Relaxed crystal structures

AlPO4 (P63mc), relaxed in PBE:
{"group": "P6_3mc", "cell": {"a": 5.343, "c": 8.718}, "sites": [["Al", "2b", "1/3", "2/3", 0], ["P", "2b", "1/3", "2/3", 0.3752], ["O", "2b", "1/3", "2/3", 0.1994], ["O", "6c", 0.5106, 0.4894, 0.9337]]}

AlPO4 (I-4), relaxed in PBE:
{"group": "I-4", "cell": {"a": 5.085, "c": 7.454}, "sites": [["P", "2a", 0, 0, 0], ["Al", "2c", 0, 0.5, 0.25], ["O", "8g", 0.0937, 0.2309, 0.1176]]}

MgH2P2O5 (Fdd2), relaxed in PBE:
{"group": "Fdd2", "cell": {"a": 12.958, "b": 8.101, "c": 17.859}, "sites": [["Mg", "8a", 0, 0, 0], ["P", "16b", 0.0257, 0.1809, 0.1577], ["O", "16b", 0.013, 0.1787, 0.0736], ["O", "16b", 0.1281, 0.2363, 0.1884], ["O", "8a", 0, 0, 0.1934], ["H", "16b", -0.0531, 0.277, 0.1899]]}

MgP2O5F2 (Fdd2), relaxed in PBE:
{"group": "Fdd2", "cell": {"a": 13.256, "b": 9.065, "c": 18.536}, "sites": [["Mg", "8a", 0, 0, 0], ["P", "16b", 0.0425, 0.1515, 0.1529], ["O", "16b", 0.0416, 0.1464, 0.0721], ["O", "16b", 0.1382, 0.1898, 0.1908], ["O", "8a", 0, 0, 0.1876], ["F", "16b", -0.0411, 0.2616, 0.1785]]}

POF3 (P-3m1), relaxed in PBE:
{"group": "P-3m1", "cell": {"a": 5.701, "c": 6.647}, "sites": [["P", "2d", "1/3", "2/3", 0.1823], ["O", "2d", "1/3", "2/3", 0.963], ["F", "6i", 0.1935, 0.387, 0.2871]]}

Mg2P3O6F7 (R32), relaxed in PBE:
{"group": "R32", "cell": {"a": 9.581, "c": 16.58}, "sites": [["Mg", "6c", 0, 0, 0.1132], ["P", "9e", 0.6871, 0, 0.5], ["O", "18f", 0.1812, 0.1999, 0.1507], ["F", "18f", 0.3031, 0.4437, 0.2372], ["F", "3a", 0, 0, 0]]}

PON (I212121), relaxed in PBE:
{"group": "I2_12_12_1", "cell": {"a": 4.854, "b": 4.542, "c": 7.072}, "sites": [["P", "4c", 0, 0.25, 0.1107], ["O", "4a", 0.1215, 0, 0.25], ["N", "4b", 0.25, 0.3882, 0]]}

Mg2P2O7 (C2/m), relaxed in PBE:
{"group": "C2/m", "cell": {"a": 6.551, "b": 8.394, "c": 4.555, "beta": 103.91}, "sites": [["Mg", "4h", 0, 0.3122, 0.5], ["P", "4i", 0.2188, 0, 0.906], ["O", "2a", 0, 0, 0], ["O", "4i", 0.3807, 0, 0.2126], ["O", "8j", 0.2251, 0.1519, 0.7202]]}
